Relaxed structures from a DFT study of these cases:
- N on C's site with added H near the interface of SiO2 on 4H-SiC(11-20)
- N on C's site near the interface of SiO2 on 4H-SiC(11-20)

They can include metastable forms and reference structures, such as a clean host or a free molecule. Learned potentials proposed many of the starting structures, and made any amorphous part.

A periodic cell (C79H4NO57Si106, net moment 1 μB), relaxed in r2SCAN:
247
Lattice="10.6618 0 0 0 10.0772 0 0.455 0.5969 26.1351" pbc="T T T"
C 8.106 2.118 0.519
Si 2.806 0.161 0.62
C 2.825 2.083 0.585
C 6.421 9.523 0.613
Si 8.122 0.216 0.71
Si 4.573 5.192 0.717
C 4.554 7.082 0.658
C 10.051 7.226 0.737
Si 6.346 7.628 0.66
Si 1.022 2.639 0.769
Si 6.332 2.729 0.766
C 0.935 4.535 0.777
C 6.339 4.601 0.812
Si 9.923 5.357 0.782
C 1.087 9.518 0.754
Si 1.176 7.674 0.886
Si 9.023 2.734 2.135
Si 0.128 0.177 2.223
Si 5.45 0.155 2.16
Si 3.699 2.674 2.185
C 3.687 4.558 2.238
C 7.272 7.113 2.219
Si 9.049 7.776 2.232
C 3.676 9.622 2.195
C 9.016 9.663 2.226
C 5.464 2.043 2.256
C 0.122 2.061 2.262
C 9.029 4.626 2.265
Si 1.914 5.167 2.288
Si 7.251 5.228 2.305
Si 3.721 7.717 2.251
C 1.984 7.038 2.371
Si 2.803 0.172 3.749
C 2.797 2.065 3.741
C 8.136 2.093 3.719
C 6.359 9.621 3.723
Si 8.13 0.2 3.757
Si 1.014 2.685 3.795
Si 6.353 2.687 3.782
C 1.019 4.567 3.817
C 6.351 4.578 3.811
Si 4.58 5.204 3.782
Si 9.912 5.217 3.805
C 4.614 7.104 3.777
C 9.917 7.12 3.783
Si 1.038 7.724 3.824
Si 6.381 7.737 3.764
C 1.03 9.614 3.764
Si 0.136 0.174 5.31
Si 5.467 0.173 5.284
C 0.131 2.064 5.327
C 5.466 2.065 5.314
Si 3.687 2.689 5.296
Si 9.019 2.699 5.293
C 3.689 4.579 5.317
C 9.021 4.586 5.33
Si 1.915 5.207 5.34
Si 7.245 5.213 5.336
C 1.925 7.104 5.35
C 7.255 7.11 5.309
Si 3.702 7.729 5.313
Si 9.027 7.739 5.317
C 3.691 9.618 5.294
C 9.016 9.63 5.3
Si 2.801 0.174 6.839
Si 8.131 0.179 6.841
C 2.798 2.067 6.838
C 8.129 2.073 6.838
Si 6.363 7.733 6.843
C 6.354 9.621 6.832
Si 1.021 2.692 6.866
Si 6.349 2.693 6.855
C 1.025 4.581 6.874
C 6.356 4.581 6.865
Si 4.581 5.206 6.856
Si 9.912 5.214 6.862
C 4.588 7.104 6.852
C 9.918 7.111 6.855
Si 1.032 7.732 6.871
C 1.024 9.62 6.852
C 5.461 2.07 8.394
C 10.792 2.071 8.409
Si 3.683 2.69 8.385
Si 9.018 2.697 8.389
C 3.691 4.579 8.391
C 9.022 4.585 8.393
Si 1.919 5.21 8.412
Si 7.248 5.213 8.395
C 1.922 7.108 8.407
C 7.255 7.108 8.38
Si 3.696 7.732 8.384
Si 9.03 7.735 8.389
C 3.688 9.619 8.383
C 9.018 9.624 8.383
Si 5.464 10.255 8.377
Si 10.795 10.256 8.393
C 2.793 2.065 9.921
C 8.121 2.073 9.925
Si 6.345 2.692 9.938
C 1.025 4.581 9.947
C 6.36 4.583 9.937
Si 4.58 5.209 9.923
Si 9.915 5.206 9.926
C 4.602 7.104 9.921
C 9.922 7.107 9.932
Si 1.036 7.737 9.937
Si 6.372 7.74 9.907
C 1.015 9.627 9.938
C 6.35 9.622 9.917
Si 2.793 10.253 9.923
Si 8.125 10.257 9.919
Si 1.016 2.693 9.959
C 3.682 4.59 11.444
C 7.26 7.112 11.446
Si 3.706 7.721 11.424
C 5.452 2.063 11.472
C 10.768 2.085 11.52
Si 3.69 2.703 11.469
Si 8.995 2.697 11.468
C 9.032 4.585 11.46
Si 1.927 5.217 11.475
Si 7.262 5.215 11.467
C 1.945 7.111 11.477
Si 9.045 7.743 11.466
C 3.686 9.597 11.469
C 9.004 9.628 11.461
Si 5.449 10.262 11.453
Si 10.78 10.266 11.479
C 2.728 2.034 12.922
N 4.652 7.074 12.901
C 8.062 2.058 13
Si 6.281 2.715 13.041
C 6.395 4.604 13.018
Si 4.584 4.972 13.017
Si 9.944 5.231 12.975
C 9.951 7.117 13.008
Si 1.066 7.751 13.011
Si 6.39 7.75 12.951
C 0.996 9.623 13.014
C 6.299 9.625 12.993
Si 2.761 10.242 12.994
Si 8.082 10.241 12.994
Si 1.015 2.727 13.07
C 1.08 4.625 13.054
Si 3.58 2.602 14.43
Si 8.96 2.732 14.446
Si 3.857 7.675 14.379
C 9.035 4.613 14.486
Si 7.292 5.305 14.49
C 2.09 7.198 14.511
C 7.249 7.165 14.491
Si 9.016 7.71 14.527
C 3.734 9.512 14.467
C 8.987 9.564 14.477
Si 10.699 10.223 14.518
C 5.359 2.032 14.594
C 10.71 2.042 14.595
C 3.706 4.51 14.635
Si 1.984 5.324 14.608
Si 5.454 10.225 14.594
H 8.497 9.941 15.383
H 2.878 2.072 15.624
O 4.774 7.224 15.672
O 0.945 5.077 15.835
O 3.097 9.43 15.808
O 5.477 2.695 15.904
O 6.436 5.012 15.855
Si 9.999 5.318 15.924
O 9.677 6.93 15.859
O 6.186 9.448 15.851
O 0.585 9.46 15.858
O 8.436 2.342 15.97
O 0.326 2.438 16.004
Si 4.994 4.284 16.013
Si 6.297 7.806 15.971
Si 1.798 8.392 15.957
Si 9.668 2.81 16.95
O 9.585 4.431 17.229
O 1.665 7.584 17.338
O 4.371 4.63 17.449
O 6.921 7.457 17.431
O 9.662 2.066 18.349
Si 1.734 7.773 18.941
Si 7.161 8.099 18.918
Si 4.563 4.275 19.006
O 8.608 8.844 18.965
O 5.86 9.042 19.143
O 3.311 8.03 19.205
O 3.993 2.812 19.293
O 0.628 8.894 19.339
O 6.131 4.302 19.368
O 3.721 10.426 19.617
O 1.41 6.454 19.831
Si 9.313 2.097 19.922
O 3.768 5.321 19.92
Si 4.409 9.013 19.852
Si 9.834 9.186 19.994
Si 3.302 1.735 20.247
O 7.763 2.428 20.183
O 7.191 7.062 20.151
O 1.709 1.974 20.252
O 9.691 0.639 20.457
O 10.169 3.189 20.743
Si 6.879 3.681 20.665
Si 2.471 5.693 20.804
Si 0.995 2.963 21.313
O 7.745 4.852 21.345
O 1.755 4.385 21.402
O 9.727 8.381 21.383
O 4.597 8.634 21.41
Si 7.175 6.336 21.599
O 3.718 1.771 21.806
O 5.798 3.243 21.76
O 3.013 6.608 22.032
O 5.656 6.345 22.172
Si 4.41 7.359 22.39
Si 4.999 2.198 22.674
O 8.109 6.996 22.741
O 1.018 2.288 22.795
Si 8.993 8.346 22.816
O 5.905 0.915 22.983
O 8.001 9.578 23.123
Si 7.199 0.658 23.919
O 8.08 2.026 23.925
O 4.416 7.893 23.911
O 4.535 2.89 24.045
O 10.045 3.771 24.046
O 10.139 8.277 23.964
Si 0.862 3.128 24.167
O 2.227 4.019 24.34
O 7.595 4.562 24.433
Si 8.647 3.303 24.744
Si 3.641 3.666 25.125
Si 3.967 8.352 25.381
Si 10.307 8.98 25.404
O 6.48 10.468 25.377
O 4.322 5.095 25.53
Si 7.771 5.796 25.503
O 7.452 7.42 25.464
O 0.973 9.956 25.526
O 3.876 9.992 25.481
O 9.153 10.115 25.522
O 0.761 2.451 25.639
H 6.018 2.883 25.738
O 9.381 5.652 25.678
O 2.478 7.744 25.704
H 1.918 5.529 26.042

A periodic cell (C79H4NO57Si106, charge +1), relaxed in r2SCAN:
247
Lattice="10.6618 0 0 0 10.0772 0 0.455 0.5969 26.1351" pbc="T T T"
C 8.109 2.115 0.52
Si 2.809 0.159 0.618
C 2.83 2.08 0.585
C 6.423 9.521 0.611
Si 8.124 0.214 0.707
Si 4.577 5.191 0.716
C 4.556 7.08 0.66
C 10.054 7.223 0.739
Si 6.347 7.626 0.657
Si 1.026 2.636 0.766
Si 6.335 2.726 0.764
C 0.938 4.533 0.777
C 6.342 4.598 0.813
Si 9.926 5.355 0.779
C 1.09 9.515 0.754
Si 1.179 7.671 0.885
Si 9.026 2.732 2.131
Si 0.13 0.174 2.22
Si 5.453 0.153 2.157
Si 3.703 2.671 2.182
C 3.69 4.555 2.24
C 7.274 7.11 2.221
Si 3.723 7.715 2.248
Si 9.051 7.774 2.229
C 3.679 9.619 2.196
C 9.018 9.661 2.227
C 5.467 2.041 2.257
C 0.125 2.058 2.262
C 9.032 4.623 2.267
Si 1.916 5.165 2.284
Si 7.254 5.226 2.302
C 1.987 7.036 2.373
Si 2.806 0.17 3.745
C 2.8 2.062 3.742
C 8.139 2.091 3.721
C 6.362 9.618 3.725
Si 8.133 0.198 3.754
Si 1.018 2.683 3.791
Si 6.357 2.684 3.778
C 1.022 4.564 3.819
C 6.354 4.575 3.813
Si 4.583 5.201 3.779
Si 9.915 5.216 3.802
C 4.616 7.102 3.78
C 9.919 7.117 3.785
Si 1.04 7.722 3.821
Si 6.384 7.734 3.761
C 1.032 9.612 3.765
Si 0.139 0.171 5.305
Si 5.47 0.169 5.28
C 0.134 2.061 5.329
C 5.469 2.062 5.318
Si 3.691 2.685 5.29
Si 9.023 2.696 5.288
C 3.693 4.575 5.322
C 9.024 4.583 5.333
Si 1.918 5.205 5.336
Si 7.248 5.21 5.331
C 7.257 7.107 5.314
Si 3.704 7.726 5.309
Si 9.029 7.737 5.313
C 3.694 9.615 5.297
C 9.019 9.627 5.302
C 1.927 7.101 5.352
Si 2.803 0.17 6.834
Si 8.134 0.175 6.837
C 2.802 2.064 6.84
C 8.133 2.069 6.841
Si 6.365 7.73 6.842
C 6.357 9.618 6.836
Si 1.023 2.688 6.861
Si 6.355 2.688 6.851
C 1.028 4.576 6.877
C 6.359 4.578 6.87
Si 4.585 5.206 6.853
Si 9.916 5.211 6.859
C 4.59 7.102 6.856
C 9.919 7.108 6.859
Si 1.033 7.73 6.867
C 1.026 9.618 6.855
C 5.464 2.065 8.399
C 10.795 2.067 8.412
Si 3.687 2.685 8.376
Si 9.019 2.691 8.383
C 3.695 4.576 8.4
C 9.027 4.58 8.398
Si 1.918 5.207 8.404
Si 7.252 5.208 8.393
C 1.923 7.104 8.41
C 7.255 7.105 8.389
Si 3.696 7.728 8.38
Si 9.031 7.732 8.387
C 3.69 9.615 8.387
C 9.02 9.62 8.387
Si 5.467 10.249 8.373
Si 10.796 10.251 8.389
C 2.795 2.062 9.92
C 8.124 2.066 9.931
Si 6.35 2.686 9.936
C 6.364 4.576 9.94
Si 4.593 5.201 9.925
Si 9.919 5.207 9.926
C 4.6 7.096 9.93
C 9.924 7.104 9.936
Si 1.036 7.733 9.934
Si 6.373 7.735 9.91
C 1.018 9.623 9.941
C 6.35 9.62 9.924
Si 2.795 10.243 9.919
Si 8.13 10.25 9.918
Si 1.015 2.689 9.954
C 1.034 4.578 9.954
Si 3.673 2.682 11.447
Si 3.694 7.722 11.413
C 5.448 2.069 11.492
C 10.774 2.08 11.522
Si 9.003 2.69 11.467
C 3.705 4.585 11.48
C 9.035 4.58 11.466
Si 1.925 5.206 11.485
Si 7.261 5.203 11.462
C 1.946 7.102 11.48
C 7.261 7.102 11.456
Si 9.051 7.738 11.469
C 3.689 9.592 11.477
C 9.006 9.622 11.465
Si 5.451 10.255 11.455
Si 10.784 10.259 11.479
C 2.739 2.039 12.929
N 4.648 7.043 12.922
C 8.079 2.05 13.007
Si 6.329 2.69 13.048
C 6.373 4.593 13.028
Si 4.599 5.135 13.019
Si 9.949 5.228 12.98
C 9.955 7.113 13.013
Si 1.069 7.747 13.017
Si 6.412 7.748 12.963
C 1 9.62 13.017
C 6.298 9.617 12.997
Si 2.76 10.238 12.997
Si 8.09 10.227 12.998
Si 1.014 2.721 13.073
C 1.081 4.618 13.059
Si 3.849 7.684 14.412
Si 3.572 2.603 14.451
Si 8.974 2.728 14.459
C 9.037 4.61 14.489
Si 7.294 5.295 14.513
C 2.089 7.194 14.52
C 7.255 7.157 14.5
Si 9.026 7.703 14.537
C 3.734 9.515 14.468
C 8.99 9.558 14.484
Si 10.702 10.219 14.524
C 5.356 2.043 14.579
C 10.72 2.037 14.6
C 3.736 4.521 14.599
Si 1.984 5.318 14.606
Si 5.455 10.224 14.593
H 8.503 9.937 15.391
H 2.867 2.121 15.654
O 4.784 7.227 15.682
O 0.958 5.063 15.836
O 3.1 9.421 15.808
O 6.189 9.455 15.847
O 5.467 2.694 15.892
O 6.445 5.003 15.874
Si 10.011 5.31 15.935
O 9.691 6.923 15.862
O 0.589 9.462 15.863
O 8.446 2.338 15.976
O 0.334 2.433 16.006
Si 4.996 4.287 16.021
Si 6.308 7.812 15.987
Si 1.791 8.387 15.976
Si 9.678 2.798 16.966
O 9.596 4.421 17.232
O 1.66 7.577 17.347
O 4.352 4.627 17.441
O 6.94 7.462 17.432
O 9.677 2.051 18.356
Si 7.167 8.1 18.932
Si 4.549 4.281 19.01
Si 1.729 7.778 18.957
O 8.609 8.85 18.968
O 5.858 9.032 19.135
O 3.304 8.048 19.2
O 3.952 2.832 19.293
O 0.622 8.9 19.337
O 6.122 4.291 19.351
O 3.749 10.441 19.612
O 1.407 6.458 19.842
Si 9.314 2.094 19.933
O 3.772 5.349 19.91
Si 4.412 9.017 19.856
Si 9.833 9.187 20.006
O 7.763 2.43 20.163
O 7.197 7.059 20.154
Si 3.295 1.734 20.253
O 1.698 1.946 20.26
O 9.685 0.638 20.473
O 10.172 3.191 20.744
Si 6.874 3.677 20.653
Si 2.474 5.693 20.809
Si 0.997 2.953 21.315
O 7.74 4.845 21.334
O 1.773 4.368 21.387
O 9.727 8.373 21.386
O 4.596 8.63 21.41
Si 7.177 6.329 21.603
O 5.792 3.235 21.744
O 3.712 1.771 21.81
O 3.013 6.604 22.039
O 5.656 6.341 22.17
Si 4.412 7.355 22.392
Si 4.999 2.196 22.672
O 8.113 6.984 22.745
O 1.017 2.284 22.797
Si 8.993 8.337 22.821
O 5.907 0.914 22.98
O 8 9.568 23.127
Si 7.2 0.654 23.917
O 8.084 2.02 23.924
O 4.422 7.89 23.912
O 4.544 2.893 24.043
O 10.048 3.77 24.048
O 10.141 8.269 23.967
Si 0.863 3.126 24.168
O 2.229 4.014 24.342
O 7.596 4.557 24.433
Si 8.649 3.299 24.74
Si 3.645 3.664 25.122
Si 3.969 8.35 25.38
Si 10.31 8.976 25.402
O 6.482 10.467 25.378
O 4.322 5.094 25.532
Si 7.773 5.793 25.5
O 7.454 7.417 25.464
O 0.977 9.951 25.527
O 3.88 9.989 25.482
O 9.157 10.111 25.524
O 0.762 2.448 25.641
H 6.018 2.878 25.74
O 9.383 5.649 25.68
O 2.482 7.74 25.706
H 1.92 5.527 26.042

A periodic cell (C79H4NO57Si106, charge +1), relaxed in HSE06:
247
Lattice="10.6618 0 0 0 10.0772 0 0.455 0.5969 26.1351" pbc="T T T"
C 8.106 2.113 0.542
Si 2.801 0.151 0.631
C 2.829 2.074 0.597
C 6.417 9.518 0.619
Si 8.119 0.209 0.727
Si 4.574 5.187 0.735
C 4.552 7.075 0.67
Si 6.344 7.619 0.673
Si 1.027 2.634 0.778
Si 6.333 2.724 0.782
C 0.937 4.53 0.794
C 6.338 4.594 0.838
Si 9.925 5.351 0.801
C 10.052 7.22 0.752
C 1.08 9.512 0.759
Si 1.176 7.669 0.901
Si 9.023 2.727 2.145
Si 5.45 0.146 2.165
Si 0.128 0.17 2.229
Si 3.7 2.665 2.192
C 7.273 7.107 2.233
Si 9.049 7.771 2.241
C 3.676 9.614 2.205
C 9.017 9.657 2.241
C 5.463 2.034 2.269
C 0.122 2.054 2.271
C 3.687 4.549 2.255
C 9.03 4.618 2.284
Si 1.915 5.16 2.298
Si 7.253 5.223 2.32
Si 3.721 7.711 2.256
C 1.987 7.03 2.385
C 2.795 2.058 3.749
C 8.135 2.087 3.729
C 6.359 9.615 3.732
Si 2.803 0.166 3.751
Si 8.129 0.195 3.763
Si 1.015 2.678 3.798
Si 6.353 2.68 3.786
C 1.019 4.56 3.829
C 6.351 4.571 3.825
Si 4.581 5.198 3.787
Si 9.915 5.212 3.812
C 4.616 7.098 3.786
C 9.919 7.114 3.793
Si 1.039 7.719 3.828
Si 6.382 7.731 3.769
C 1.03 9.608 3.771
Si 0.135 0.168 5.307
Si 5.466 0.167 5.283
C 0.13 2.058 5.332
C 5.465 2.059 5.322
Si 3.687 2.682 5.292
Si 9.019 2.693 5.292
C 3.69 4.573 5.326
C 9.021 4.58 5.339
Si 1.917 5.203 5.341
Si 7.247 5.208 5.337
C 7.257 7.104 5.318
Si 3.703 7.723 5.311
Si 9.027 7.734 5.317
C 3.692 9.612 5.299
C 9.016 9.624 5.306
C 1.927 7.098 5.357
Si 2.8 0.168 6.833
Si 8.13 0.174 6.837
C 2.797 2.062 6.839
C 8.128 2.067 6.841
Si 6.364 7.729 6.841
C 6.354 9.616 6.834
Si 1.02 2.686 6.86
Si 6.352 2.687 6.851
C 1.026 4.575 6.878
C 6.356 4.576 6.871
Si 4.583 5.205 6.853
Si 9.915 5.21 6.86
C 4.59 7.1 6.856
C 9.919 7.106 6.86
Si 1.032 7.728 6.867
C 1.024 9.616 6.854
C 5.459 2.064 8.395
C 10.79 2.067 8.409
Si 3.683 2.685 8.371
Si 9.015 2.691 8.379
C 3.692 4.575 8.396
C 9.025 4.58 8.395
Si 1.917 5.207 8.401
Si 7.251 5.209 8.389
C 1.923 7.104 8.407
C 7.255 7.104 8.384
Si 3.695 7.728 8.375
Si 9.03 7.732 8.383
C 3.687 9.615 8.382
C 9.017 9.62 8.382
Si 5.463 10.249 8.367
Si 10.793 10.251 8.384
C 2.79 2.063 9.91
C 8.119 2.068 9.923
Si 1.011 2.69 9.947
Si 6.346 2.687 9.928
C 1.032 4.579 9.946
C 6.362 4.577 9.933
Si 4.591 5.202 9.916
Si 9.917 5.209 9.918
C 4.601 7.098 9.922
C 9.924 7.105 9.928
Si 1.035 7.734 9.926
Si 6.372 7.737 9.902
C 1.016 9.624 9.932
C 6.348 9.622 9.915
Si 2.792 10.244 9.91
Si 8.126 10.252 9.909
Si 3.669 2.686 11.433
C 7.261 7.105 11.444
Si 3.695 7.724 11.403
Si 5.447 10.259 11.44
C 5.442 2.072 11.479
C 10.768 2.083 11.51
Si 8.999 2.692 11.456
C 3.702 4.589 11.468
C 9.032 4.582 11.454
Si 1.923 5.209 11.473
Si 7.26 5.206 11.451
C 1.946 7.104 11.47
Si 9.05 7.741 11.456
C 3.687 9.595 11.464
C 9.003 9.625 11.451
Si 10.779 10.263 11.464
C 2.733 2.043 12.911
N 4.648 7.048 12.903
Si 6.408 7.752 12.947
C 8.074 2.053 12.992
Si 6.323 2.694 13.03
C 1.079 4.622 13.044
C 6.37 4.597 13.012
Si 4.597 5.143 13.003
Si 9.948 5.232 12.963
C 9.955 7.116 12.996
Si 1.069 7.753 13.001
C 0.998 9.625 12.999
C 6.294 9.622 12.979
Si 2.758 10.243 12.979
Si 8.086 10.231 12.98
Si 1.008 2.724 13.057
Si 3.57 2.611 14.425
Si 8.974 2.734 14.44
Si 3.851 7.693 14.388
C 9.034 4.615 14.468
Si 7.291 5.302 14.494
C 2.091 7.202 14.502
C 7.252 7.164 14.483
Si 9.024 7.708 14.514
C 3.725 9.524 14.453
C 8.987 9.562 14.463
Si 10.698 10.224 14.5
C 10.72 2.044 14.587
C 5.353 2.052 14.558
C 3.735 4.529 14.578
Si 1.984 5.327 14.584
Si 5.448 10.232 14.567
H 8.499 9.94 15.369
H 2.873 2.135 15.636
O 4.784 7.242 15.657
O 0.957 5.079 15.811
O 9.686 6.928 15.836
O 3.096 9.433 15.772
O 0.587 9.466 15.835
O 6.187 9.467 15.817
O 5.471 2.699 15.851
O 6.437 5.013 15.85
Si 10.011 5.32 15.907
O 8.457 2.346 15.959
O 0.334 2.448 15.968
Si 4.996 4.287 15.997
Si 6.304 7.828 15.966
Si 1.793 8.399 15.954
Si 9.688 2.815 16.939
O 9.602 4.434 17.204
O 1.667 7.609 17.335
O 4.357 4.609 17.421
O 6.927 7.493 17.416
O 9.7 2.083 18.335
Si 1.71 7.8 18.947
Si 7.147 8.117 18.922
Si 4.536 4.287 18.995
O 8.585 8.868 18.971
O 5.833 9.036 19.135
O 3.277 8.071 19.216
O 3.959 2.834 19.289
O 0.593 8.909 19.32
O 6.099 4.32 19.362
O 3.738 10.457 19.621
O 1.386 6.479 19.826
Si 9.319 2.125 19.906
O 3.731 5.351 19.869
Si 4.393 9.033 19.863
Si 9.812 9.21 19.998
O 7.771 2.478 20.119
O 7.183 7.071 20.136
Si 3.3 1.753 20.262
O 1.708 1.977 20.275
O 9.668 0.665 20.441
Si 6.873 3.701 20.645
O 10.173 3.205 20.736
Si 2.456 5.714 20.787
Si 0.993 2.982 21.319
O 7.729 4.874 21.327
O 1.752 4.402 21.385
O 9.721 8.422 21.393
O 4.579 8.653 21.417
Si 7.167 6.357 21.59
O 3.73 1.794 21.812
O 5.823 3.232 21.751
O 3.011 6.618 22.012
O 5.651 6.373 22.161
Si 4.398 7.373 22.389
Si 5.011 2.213 22.682
O 8.106 7.016 22.723
O 1.015 2.32 22.802
Si 8.989 8.362 22.826
O 5.909 0.932 23.013
O 7.995 9.585 23.151
Si 7.2 0.666 23.947
O 4.392 7.887 23.916
O 8.087 2.024 23.962
O 4.543 2.916 24.045
O 10.131 8.281 23.976
O 10.045 3.772 24.078
Si 0.863 3.138 24.184
O 2.228 4.022 24.368
O 7.597 4.556 24.465
Si 8.651 3.302 24.774
Si 3.645 3.666 25.137
Si 3.959 8.344 25.39
Si 10.304 8.975 25.417
O 6.486 10.469 25.404
Si 7.773 5.786 25.532
O 7.451 7.405 25.487
O 3.873 9.98 25.5
O 9.152 10.106 25.547
O 4.322 5.089 25.556
O 0.969 9.948 25.553
O 0.768 2.449 25.651
O 9.379 5.641 25.708
O 2.474 7.738 25.723
H 6.015 2.883 25.754
H 1.917 5.525 26.059

A periodic cell (C79H4NO57Si106, net moment 1 μB), relaxed in HSE06:
247
Lattice="10.6618 0 0 0 10.0772 0 0.455 0.5969 26.1351" pbc="T T T"
C 8.113 2.116 0.54
Si 2.815 0.154 0.628
C 2.841 2.076 0.591
C 6.428 9.525 0.637
Si 8.131 0.214 0.734
Si 4.586 5.189 0.723
C 4.566 7.079 0.653
C 10.067 7.223 0.749
Si 6.359 7.624 0.674
Si 1.039 2.638 0.78
Si 6.343 2.732 0.781
C 0.953 4.534 0.789
C 6.352 4.602 0.832
Si 9.94 5.354 0.796
C 1.093 9.514 0.754
Si 1.191 7.671 0.897
Si 9.039 2.732 2.144
Si 0.147 0.174 2.228
Si 5.469 0.15 2.176
Si 3.716 2.669 2.188
C 3.705 4.554 2.244
C 7.293 7.112 2.227
Si 3.74 7.715 2.248
Si 9.069 7.775 2.24
C 3.694 9.619 2.196
C 9.036 9.661 2.24
C 5.479 2.039 2.266
C 0.139 2.058 2.272
C 9.048 4.623 2.276
Si 1.933 5.165 2.293
Si 7.271 5.229 2.316
C 2.006 7.035 2.377
Si 2.825 0.171 3.747
C 2.817 2.063 3.741
C 8.157 2.092 3.725
C 6.382 9.62 3.731
Si 8.152 0.2 3.765
Si 1.036 2.684 3.798
Si 6.375 2.686 3.785
C 1.042 4.566 3.822
C 6.374 4.576 3.817
Si 4.604 5.204 3.78
Si 9.937 5.217 3.808
C 4.639 7.103 3.771
C 9.943 7.118 3.784
Si 1.063 7.724 3.827
Si 6.406 7.737 3.767
C 1.053 9.613 3.765
Si 0.163 0.173 5.308
Si 5.494 0.173 5.284
C 0.156 2.064 5.328
C 5.491 2.065 5.316
Si 3.713 2.689 5.289
Si 9.046 2.699 5.291
C 3.717 4.579 5.315
C 9.049 4.586 5.331
Si 1.944 5.209 5.338
Si 7.274 5.214 5.334
C 1.955 7.104 5.349
C 7.286 7.109 5.306
Si 3.731 7.729 5.304
Si 9.056 7.739 5.314
C 3.719 9.618 5.285
C 9.045 9.63 5.298
Si 2.833 0.175 6.825
Si 8.163 0.18 6.835
C 2.827 2.069 6.828
C 8.159 2.073 6.834
Si 6.382 2.694 6.849
Si 4.614 5.213 6.848
C 4.622 7.107 6.835
C 9.952 7.112 6.847
Si 6.396 7.735 6.837
C 1.056 9.622 6.845
C 6.388 9.623 6.823
Si 1.051 2.693 6.861
C 1.057 4.582 6.87
C 6.387 4.583 6.862
Si 9.946 5.217 6.856
Si 1.065 7.734 6.87
C 0.164 2.073 8.403
C 5.495 2.072 8.385
Si 3.718 2.694 8.366
Si 9.051 2.698 8.377
C 3.728 4.583 8.383
C 9.059 4.586 8.385
Si 1.954 5.215 8.399
Si 7.285 5.217 8.387
C 1.96 7.111 8.402
C 7.294 7.112 8.369
Si 3.735 7.735 8.368
Si 9.069 7.737 8.379
C 3.725 9.623 8.355
C 9.056 9.626 8.369
Si 0.17 10.256 8.385
Si 5.5 10.256 8.362
C 2.831 2.069 9.896
C 8.158 2.074 9.913
Si 1.054 2.697 9.946
Si 6.384 2.699 9.924
C 1.071 4.587 9.938
C 6.398 4.587 9.922
Si 4.626 5.222 9.913
Si 9.958 5.217 9.912
C 4.632 7.113 9.889
C 9.973 7.112 9.91
Si 1.087 7.739 9.944
Si 6.407 7.74 9.897
C 1.062 9.63 9.924
C 6.391 9.63 9.896
Si 2.839 10.247 9.892
Si 8.167 10.258 9.901
Si 3.713 2.709 11.421
Si 9.042 2.699 11.449
C 9.071 4.587 11.44
Si 7.297 5.227 11.446
C 7.315 7.12 11.426
Si 3.775 7.708 11.446
Si 9.091 7.745 11.436
C 3.734 9.598 11.414
C 9.062 9.631 11.427
Si 5.491 10.266 11.428
C 5.485 2.083 11.467
C 10.812 2.087 11.505
C 3.743 4.6 11.457
Si 1.971 5.221 11.473
C 1.998 7.113 11.491
Si 10.831 10.264 11.465
N 4.74 7.027 12.783
C 2.775 2.057 12.886
Si 9.988 5.236 12.949
Si 6.377 7.733 12.927
C 6.374 9.624 12.94
Si 2.813 10.258 12.927
C 8.12 2.056 12.979
Si 6.37 2.723 13.013
C 1.117 4.627 13.034
C 6.408 4.613 13
Si 4.639 5.247 12.988
C 9.999 7.118 12.963
Si 1.123 7.753 13.042
C 1.055 9.628 13.001
Si 8.144 10.228 12.953
Si 1.054 2.731 13.056
C 3.872 9.618 14.259
Si 3.621 2.626 14.398
Si 9.018 2.727 14.431
C 9.046 9.556 14.436
C 5.408 2.084 14.537
C 9.068 4.61 14.456
Si 7.32 5.308 14.483
C 7.294 7.166 14.455
Si 9.054 7.702 14.458
Si 10.762 10.208 14.515
Si 5.538 10.268 14.51
C 10.767 2.033 14.593
C 3.773 4.545 14.553
Si 2.032 5.336 14.577
C 2.009 7.209 14.624
Si 3.575 8.089 15.162
H 8.547 9.925 15.34
H 2.926 2.133 15.607
O 4.873 7.265 15.704
O 5.509 2.723 15.837
O 0.991 5.006 15.789
O 6.466 5.028 15.848
O 9.752 6.923 15.777
O 6.254 9.492 15.777
Si 10.056 5.302 15.884
Si 6.383 7.85 15.932
O 0.604 9.48 15.89
O 8.495 2.34 15.954
O 0.371 2.423 15.984
Si 5.016 4.31 15.97
Si 1.421 8.117 16.226
O 2.926 8.664 16.556
Si 9.724 2.809 16.934
O 9.632 4.431 17.193
O 4.341 4.603 17.396
O 7.029 7.523 17.386
O 1.001 7.317 17.571
O 9.734 2.095 18.349
Si 7.05 8.119 18.906
Si 4.416 4.314 18.978
O 5.603 8.828 19.041
O 8.387 9.033 19.046
Si 1.392 7.725 19.092
O 2.97 8.036 19.231
O 3.911 2.832 19.289
O 5.954 4.439 19.433
O 0.413 8.968 19.426
O 3.663 10.429 19.56
O 3.501 5.352 19.785
Si 4.177 8.943 19.788
Si 9.271 2.196 19.892
O 7.724 2.602 19.988
O 1.155 6.491 20.114
O 7.191 7.095 20.14
Si 9.632 9.304 20.063
Si 3.253 1.721 20.232
O 1.658 1.944 20.288
O 9.526 0.754 20.525
Si 6.804 3.753 20.622
O 10.143 3.232 20.763
Si 2.344 5.682 20.866
Si 0.951 2.932 21.35
O 7.686 4.888 21.332
O 9.575 8.473 21.429
O 4.408 8.61 21.355
O 1.739 4.329 21.474
Si 7.142 6.377 21.586
O 5.818 3.192 21.743
O 3.715 1.751 21.777
O 5.617 6.399 22.129
O 2.991 6.524 22.087
Si 4.345 7.362 22.378
Si 4.978 2.19 22.66
O 0.98 2.253 22.829
O 8.06 6.994 22.764
Si 8.918 8.354 22.881
O 5.865 0.914 23.034
O 7.92 9.558 23.229
O 4.389 7.911 23.894
Si 7.153 0.679 23.974
O 8.056 2.025 23.96
O 4.518 2.914 24.017
O 10.104 8.28 23.986
O 10.041 3.753 24.076
Si 0.854 3.11 24.192
O 2.215 4.002 24.366
O 7.605 4.559 24.464
Si 8.644 3.296 24.772
Si 3.643 3.663 25.128
Si 3.967 8.351 25.378
Si 10.31 8.98 25.422
O 6.469 10.505 25.442
O 4.328 5.086 25.543
Si 7.789 5.791 25.527
O 7.47 7.412 25.488
O 0.98 9.948 25.546
O 3.877 9.986 25.489
O 9.164 10.117 25.553
O 0.765 2.444 25.667
H 6.02 2.907 25.749
O 9.397 5.645 25.698
O 2.486 7.74 25.715
H 1.931 5.527 26.052
